Relaxed crystal structures

CsLi3Si4O10 (C2/m), relaxed in r2SCAN+rVV10:
{"group": "C2/m", "cell": {"a": 5.152, "b": 9.141, "c": 10.707, "beta": 101.07}, "sites": [["Cs", "2b", 0, 0.5, 0], ["Li", "2c", 0, 0, 0.5], ["Li", "4h", 0, 0.2861, 0.5], ["Si", "8j", 0.0998, 0.1631, 0.2486], ["O", "4i", 0.0709, 0, 0.1814], ["O", "8j", 0.3265, 0.2489, 0.1877], ["O", "8j", 0.1569, 0.1551, 0.3985]]}

KLi3Si4O10 (C2/m), relaxed in r2SCAN+rVV10:
{"group": "C2/m", "cell": {"a": 5.087, "b": 9.061, "c": 10.116, "beta": 101.18}, "sites": [["K", "2b", 0, 0.5, 0], ["Li", "2c", 0, 0, 0.5], ["Li", "4h", 0, 0.2871, 0.5], ["Si", "8j", 0.0994, 0.1631, 0.2331], ["O", "4i", 0.0271, 0, 0.1624], ["O", "8j", 0.3511, 0.226, 0.1694], ["O", "8j", 0.1552, 0.1551, 0.3917]]}

NaLi3Si4O10 (C2/m), relaxed in r2SCAN+rVV10:
{"group": "C2/m", "cell": {"a": 4.97, "b": 8.873, "c": 9.774, "beta": 102.28}, "sites": [["Na", "2b", 0, 0.5, 0], ["Li", "2c", 0, 0, 0.5], ["Li", "4h", 0, 0.2897, 0.5], ["Si", "8j", 0.0861, 0.1633, 0.2209], ["O", "4i", 0.9703, 0, 0.1495], ["O", "8j", 0.3572, 0.2061, 0.1563], ["O", "8j", 0.1478, 0.1558, 0.3855]]}

CsNaLi6Si8O20 (Pm), relaxed in r2SCAN+rVV10:
{"group": "Pm", "cell": {"a": 5.15, "b": 9.112, "c": 10.407, "beta": 101.4}, "sites": [["Cs", "1b", -0.0018, 0.5, -0.0005], ["Na", "1a", 0.3233, 0, 0.0009], ["Li", "1a", 0.0016, 0, 0.5001], ["Li", "1b", 0.4976, 0.5, 0.4996], ["Li", "2c", -0.0006, 0.2854, 0.4995], ["Li", "2c", 0.5001, 0.2125, 0.5006], ["Si", "2c", 0.0989, 0.1628, 0.2407], ["Si", "2c", 0.5986, 0.3357, 0.2412], ["Si", "2c", 0.9064, 0.1628, 0.7595], ["Si", "2c", 0.4055, 0.3357, 0.7589], ["O", "1a", 0.059, 0, 0.1691], ["O", "1b", 0.5535, 0.5, 0.1738], ["O", "1a", 0.9285, 0, 0.831], ["O", "1b", 0.4187, 0.5, 0.8265], ["O", "2c", 0.336, 0.2374, 0.1769], ["O", "2c", 0.836, 0.2599, 0.1801], ["O", "2c", 0.6893, 0.2574, 0.8203], ["O", "2c", 0.1919, 0.24, 0.8234], ["O", "2c", 0.1568, 0.154, 0.3949], ["O", "2c", 0.6532, 0.3435, 0.3956], ["O", "2c", 0.8464, 0.1541, 0.6052], ["O", "2c", 0.342, 0.3435, 0.6045]]}

CsNaLi6Si8O20 (P1), no spin, relaxed in r2SCAN+rVV10:
{"group": "P1", "cell": {"a": 5.147, "b": 9.13, "c": 10.387, "alpha": 89.98, "beta": 101.43, "gamma": 90.47}, "sites": [["Cs", "1a", 1.0004, 0.508, 0.9999], ["Na", "1a", 0.3488, 0.0649, 0.0002], ["Li", "1a", 0.0004, 0.0015, 0.5], ["Li", "1a", 0.4989, 0.4998, 0.4997], ["Li", "1a", -0.0101, 0.2871, 0.4996], ["Li", "1a", 0.0089, 0.7172, 0.5002], ["Li", "1a", 0.4897, 0.2117, 0.4995], ["Li", "1a", 0.5095, 0.7869, 0.5008], ["Si", "1a", 0.0823, 0.1628, 0.2383], ["Si", "1a", 0.1111, 0.8384, 0.2413], ["Si", "1a", 0.5862, 0.3358, 0.2393], ["Si", "1a", 0.6088, 0.664, 0.243], ["Si", "1a", 0.8948, 0.1624, 0.7604], ["Si", "1a", 0.9136, 0.8378, 0.7599], ["Si", "1a", 0.3976, 0.3356, 0.7596], ["Si", "1a", 0.41, 0.6639, 0.7579], ["O", "1a", 0.081, 0.0006, 0.1684], ["O", "1a", 0.5721, 0.5, 0.1734], ["O", "1a", 0.9531, 0.0009, 0.8314], ["O", "1a", 0.4391, 0.4996, 0.8264], ["O", "1a", 0.3031, 0.2544, 0.1736], ["O", "1a", 0.3405, 0.7552, 0.1804], ["O", "1a", 0.7994, 0.241, 0.1748], ["O", "1a", 0.8414, 0.7451, 0.182], ["O", "1a", 0.6611, 0.2393, 0.8236], ["O", "1a", 0.6849, 0.7514, 0.8197], ["O", "1a", 0.1658, 0.2557, 0.8251], ["O", "1a", 0.1851, 0.7487, 0.8208], ["O", "1a", 0.1413, 0.1579, 0.3927], ["O", "1a", 0.169, 0.8504, 0.396], ["O", "1a", 0.6441, 0.3415, 0.3938], ["O", "1a", 0.6653, 0.654, 0.3977], ["O", "1a", 0.8354, 0.1565, 0.6059], ["O", "1a", 0.8543, 0.8487, 0.6052], ["O", "1a", 0.3368, 0.3416, 0.6051], ["O", "1a", 0.3488, 0.6543, 0.6032]]}

RbNaLi6Si8O20 (P2/m), relaxed in r2SCAN+rVV10:
{"group": "P2/m", "cell": {"a": 5.076, "b": 9.044, "c": 10.115, "beta": 101.42}, "sites": [["Rb", "1b", 0, 0.5, 0], ["Na", "1d", 0.5, 0, 0], ["Li", "1c", 0, 0, 0.5], ["Li", "1h", 0.5, 0.5, 0.5], ["Li", "2k", 0, 0.286, 0.5], ["Li", "2l", 0.5, 0.2113, 0.5], ["Si", "4o", 0.0967, 0.1619, 0.2321], ["Si", "4o", 0.5972, 0.3358, 0.2333], ["O", "2m", 0.0121, 0, 0.1602], ["O", "2n", 0.5246, 0.5, 0.1642], ["O", "4o", 0.3518, 0.2215, 0.168], ["O", "4o", 0.8506, 0.275, 0.1703], ["O", "4o", 0.1551, 0.154, 0.3909], ["O", "4o", 0.6529, 0.3437, 0.392]]}

RbNaLi6Si8O20 (C2/m), relaxed in r2SCAN+rVV10:
{"group": "C2/m", "cell": {"a": 10.124, "b": 18.026, "c": 10.309, "beta": 107.08}, "sites": [["Rb", "4g", 0, 0.2484, 0], ["Na", "4i", 0.2543, 0, 0.0115], ["Li", "4h", 0, 0.1197, 0.5], ["Li", "4h", 0, 0.2655, 0.5], ["Li", "4h", 0, 0.4075, 0.5], ["Li", "4i", 0.2322, 0, 0.5045], ["Li", "8j", 0.2486, 0.1434, 0.4973], ["Si", "8j", 0.0519, 0.0807, 0.2334], ["Si", "8j", 0.0863, 0.42, 0.2276], ["Si", "8j", 0.1812, 0.1852, 0.7639], ["Si", "8j", 0.181, 0.3511, 0.7738], ["O", "4i", 0.0108, 0, 0.8336], ["O", "4i", 0.3911, 0, 0.8425], ["O", "8j", 0.0707, 0.1416, 0.826], ["O", "8j", 0.0775, 0.3978, 0.8412], ["O", "8j", 0.1072, 0.0791, 0.3933], ["O", "8j", 0.1289, 0.345, 0.6146], ["O", "8j", 0.1305, 0.424, 0.3872], ["O", "8j", 0.1352, 0.1881, 0.6037], ["O", "8j", 0.1717, 0.3577, 0.1691], ["O", "8j", 0.1731, 0.1032, 0.1629], ["O", "8j", 0.2017, 0.267, 0.8397]]}

CsNaLi6Si8O20 (C2/m), relaxed in r2SCAN+rVV10:
{"group": "C2/m", "cell": {"a": 10.188, "b": 18.11, "c": 10.564, "beta": 106.72}, "sites": [["Cs", "4g", 0, 0.2482, 0], ["Na", "4i", 0.267, 0, 0.013], ["Li", "4h", 0, 0.1175, 0.5], ["Li", "4h", 0, 0.2632, 0.5], ["Li", "4h", 0, 0.4057, 0.5], ["Li", "4i", 0.2354, 0, 0.5037], ["Li", "8j", 0.2497, 0.1428, 0.4979], ["Si", "8j", 0.0573, 0.0806, 0.2405], ["Si", "8j", 0.0853, 0.4199, 0.2347], ["Si", "8j", 0.1785, 0.1823, 0.7561], ["Si", "8j", 0.1787, 0.348, 0.7656], ["O", "4i", -0.0011, 0, 0.8265], ["O", "4i", 0.3997, 0, 0.8361], ["O", "8j", 0.0688, 0.1386, 0.8165], ["O", "8j", 0.0753, 0.3941, 0.8324], ["O", "8j", 0.111, 0.0786, 0.3962], ["O", "8j", 0.1275, 0.3427, 0.6105], ["O", "8j", 0.1284, 0.4242, 0.3901], ["O", "8j", 0.1343, 0.1857, 0.6002], ["O", "8j", 0.1765, 0.3611, 0.178], ["O", "8j", 0.1766, 0.1069, 0.1722], ["O", "8j", 0.1984, 0.264, 0.8288]]}

CsNaLi6Si8O20 (P-1), relaxed in r2SCAN+rVV10:
{"group": "P-1", "cell": {"a": 10.447, "b": 10.461, "c": 10.589, "alpha": 98.86, "beta": 97.41, "gamma": 121.37}, "sites": [["Cs", "2i", 0.7459, 0.2438, -0.0009], ["Na", "2i", 0.2033, 0.2914, 0.9768], ["Li", "2i", 0.8886, 0.1153, 0.4979], ["Li", "2i", 0.7392, 0.2561, 0.5001], ["Li", "2i", 0.5986, 0.401, 0.5019], ["Li", "2i", 0.2406, 0.2418, 0.5023], ["Li", "2i", 0.1077, 0.3939, 0.497], ["Li", "2i", 0.3906, 0.1072, 0.5005], ["Si", "2i", 0.9837, 0.143, 0.2374], ["Si", "2i", 0.1439, 0.98, 0.2422], ["Si", "2i", 0.6615, 0.497, 0.2381], ["Si", "2i", 0.5031, 0.6602, 0.2343], ["Si", "2i", 0.9999, 0.3583, 0.7564], ["Si", "2i", 0.3526, 1.0013, 0.7572], ["Si", "2i", 0.8335, 0.5213, 0.7654], ["Si", "2i", 0.5187, 0.8384, 0.7603], ["O", "2i", 0.981, 0.9853, 0.8286], ["O", "2i", 0.41, 0.4162, 0.8341], ["O", "2i", 0.942, 0.2083, 0.8193], ["O", "2i", 0.2009, 0.9339, 0.819], ["O", "2i", 0.6849, 0.464, 0.8331], ["O", "2i", 0.4583, 0.6899, 0.8248], ["O", "2i", 0.0391, 0.1954, 0.3929], ["O", "2i", 0.1888, 0.0333, 0.3978], ["O", "2i", 0.7898, 0.4662, 0.6106], ["O", "2i", 0.4648, 0.7924, 0.6051], ["O", "2i", 0.7033, 0.5491, 0.3934], ["O", "2i", 0.5486, 0.6992, 0.3895], ["O", "2i", 0.9516, 0.3153, 0.6013], ["O", "2i", 0.3109, 0.9517, 0.6015], ["O", "2i", 0.8128, 0.5408, 0.1773], ["O", "2i", 0.5458, 0.8109, 0.1779], ["O", "2i", 0.0678, 0.2895, 0.169], ["O", "2i", 0.2935, 0.0574, 0.1787], ["O", "2i", 0.9364, 0.4582, 0.829], ["O", "2i", 0.4543, 0.9404, 0.8263]]}

KLi2Al3Si2O10 (C2), relaxed in r2SCAN:
{"group": "C2", "cell": {"a": 5.214, "b": 9.479, "c": 10.064, "beta": 103.47}, "sites": [["K", "2a", 0, 0.4964, 0], ["Li", "2b", 0, 0.0045, 0.5], ["Li", "2b", 0, 0.2906, 0.5], ["Al", "2b", 0, 0.7301, 0.5], ["Si", "4c", 0.1224, 0.1603, 0.2287], ["Al", "4c", 0.1098, 0.8378, 0.2292], ["O", "4c", 0.0162, 0.0074, 0.169], ["O", "4c", 0.3744, 0.2072, 0.1714], ["O", "4c", 0.4029, 0.7831, 0.1919], ["O", "4c", 0.2137, 0.1474, 0.4002], ["O", "4c", 0.1526, 0.844, 0.4074]]}

CsNa2Li9Si12O30 (P-1), relaxed in r2SCAN+rVV10:
{"group": "P-1", "cell": {"a": 8.936, "b": 8.915, "c": 10.231, "alpha": 100.24, "beta": 99.63, "gamma": 61.47}, "sites": [["Cs", "1e", 0.5, 0.5, 0], ["Na", "2i", 0.0745, 0.2237, -0.0146], ["Li", "1b", 0, 0, 0.5], ["Li", "2i", 0.3327, 0.3336, 0.5001], ["Li", "2i", 0.7149, 0.2862, 0.499], ["Li", "2i", 0.0443, 0.6214, 0.5005], ["Li", "2i", 0.6183, 0.0484, 0.4996], ["Si", "2i", 0.8719, 0.191, 0.2352], ["Si", "2i", 0.1971, 0.8677, 0.237], ["Si", "2i", 0.2038, 0.5242, 0.2361], ["Si", "2i", 0.5305, 0.1995, 0.2367], ["Si", "2i", 0.5395, 0.8594, 0.237], ["Si", "2i", 0.8652, 0.532, 0.2348], ["O", "2i", 0.0145, 0.0068, 0.1639], ["O", "2i", 0.3484, 0.3426, 0.1667], ["O", "2i", 0.6857, 0.6768, 0.1676], ["O", "2i", 0.8866, 0.3397, 0.1691], ["O", "2i", 0.3521, 0.8719, 0.1751], ["O", "2i", 0.2046, 0.6811, 0.1725], ["O", "2i", 0.683, 0.2108, 0.1755], ["O", "2i", 0.5514, 0.0094, 0.1753], ["O", "2i", 0.0161, 0.5404, 0.1677], ["O", "2i", 0.9002, 0.2055, 0.3922], ["O", "2i", 0.2061, 0.8961, 0.394], ["O", "2i", 0.2266, 0.54, 0.3929], ["O", "2i", 0.5394, 0.232, 0.3941], ["O", "2i", 0.566, 0.8704, 0.3943], ["O", "2i", 0.8776, 0.558, 0.3917]]}

RbNa2Li9Si12O30 (C2/m), relaxed in r2SCAN+rVV10:
{"group": "C2/m", "cell": {"a": 15.146, "b": 9.005, "c": 10.018, "beta": 101.43}, "sites": [["Rb", "2b", 0, 0.5, 0], ["Na", "4i", 0.1684, 0, -0.0055], ["Li", "2c", 0, 0, 0.5], ["Li", "4i", 0.3328, 0, 0.5005], ["Li", "4h", 0, 0.2873, 0.5], ["Li", "8j", 0.333, 0.2881, 0.5001], ["Si", "8j", 0.0323, 0.1622, 0.23], ["Si", "8j", 0.3649, 0.1633, 0.23], ["Si", "8j", 0.6992, 0.1638, 0.2292], ["O", "4i", 0.001, 0, 0.1585], ["O", "4i", 0.3348, 0, 0.1585], ["O", "4i", 0.6721, 0, 0.1598], ["O", "8j", 0.1188, 0.2174, 0.1647], ["O", "8j", 0.4518, 0.22, 0.1688], ["O", "8j", 0.7858, 0.2171, 0.1644], ["O", "8j", 0.0521, 0.1546, 0.3903], ["O", "8j", 0.3835, 0.1549, 0.3902], ["O", "8j", 0.7177, 0.1563, 0.3893]]}

RbNaLi6Si8O20 (C2/m), relaxed in r2SCAN+rVV10:
{"group": "C2/m", "cell": {"a": 5.053, "b": 9.004, "c": 20.259, "beta": 102.14}, "sites": [["Rb", "2b", 0, 0.5, 0], ["Na", "2d", 0, 0.5, 0.5], ["Li", "4i", 0.0259, 0, 0.2596], ["Li", "8j", 0.0249, 0.2879, 0.2594], ["Si", "8j", 0.114, 0.163, 0.1254], ["Si", "8j", 0.935, 0.1633, 0.3933], ["O", "4i", 0.0401, 0, 0.0895], ["O", "4i", 0.0385, 0, 0.4277], ["O", "8j", 0.3621, 0.2268, 0.093], ["O", "8j", 0.6703, 0.2125, 0.4243], ["O", "8j", 0.1756, 0.1552, 0.2049], ["O", "8j", 0.8743, 0.1553, 0.3139]]}

RbNaLi6Si8O20 (P1), relaxed in r2SCAN+rVV10:
{"group": "P1", "cell": {"a": 7.931, "b": 4.886, "c": 12.173, "alpha": 92.61, "beta": 84.72, "gamma": 90.62}, "sites": [["Rb", "1a", 0.4014, 0.2664, 0.6744], ["Na", "1a", 1.02, 0.5722, 0.8668], ["Li", "1a", 0.1009, 0.3001, 0.262], ["Li", "1a", 0.3403, 0.7975, 0.208], ["Li", "1a", 0.6443, -0.0051, 0.109], ["Li", "1a", 0.781, 0.5218, 0.3726], ["Li", "1a", 0.8254, 0.2818, 0.7364], ["Li", "1a", 0.6566, 0.7681, 0.7465], ["Si", "1a", 0.0647, -0.001, 0.0621], ["Si", "1a", 0.8627, 0.4868, 0.1099], ["Si", "1a", 0.3868, -0.0713, 0.9156], ["Si", "1a", 0.5876, 0.47, 0.9573], ["Si", "1a", 0.0437, 0.5242, 0.5609], ["Si", "1a", 0.8446, 0.0243, 0.5254], ["Si", "1a", 0.3638, 0.5287, 0.4077], ["Si", "1a", 0.5639, 0.0125, 0.3722], ["O", "1a", 0.0016, 0.3022, 0.0284], ["O", "1a", 0.8898, 0.8015, 0.064], ["O", "1a", 0.4336, 0.2529, 0.9387], ["O", "1a", 0.4982, 0.7656, 1.0015], ["O", "1a", 0.159, 0.9944, 0.1685], ["O", "1a", 0.8808, 0.4377, 0.234], ["O", "1a", 0.4308, 0.8132, 0.794], ["O", "1a", 0.7197, 0.496, 0.8513], ["O", "1a", 0.183, 0.8904, -0.0498], ["O", "1a", 0.6796, 0.3797, 0.0661], ["O", "1a", 0.0125, 0.8348, 0.5235], ["O", "1a", 0.9063, 0.3372, 0.4929], ["O", "1a", 0.4211, 0.8394, 0.4468], ["O", "1a", 0.5385, 0.339, 0.4128], ["O", "1a", 0.0176, 0.4711, 0.6885], ["O", "1a", 0.7363, 1.0215, 0.6423], ["O", "1a", 0.2856, 0.5011, 0.2945], ["O", "1a", 0.5582, 0.9367, 0.2461], ["O", "1a", 0.2324, 0.4336, 0.5105], ["O", "1a", 0.7441, 0.9189, 0.4191]]}
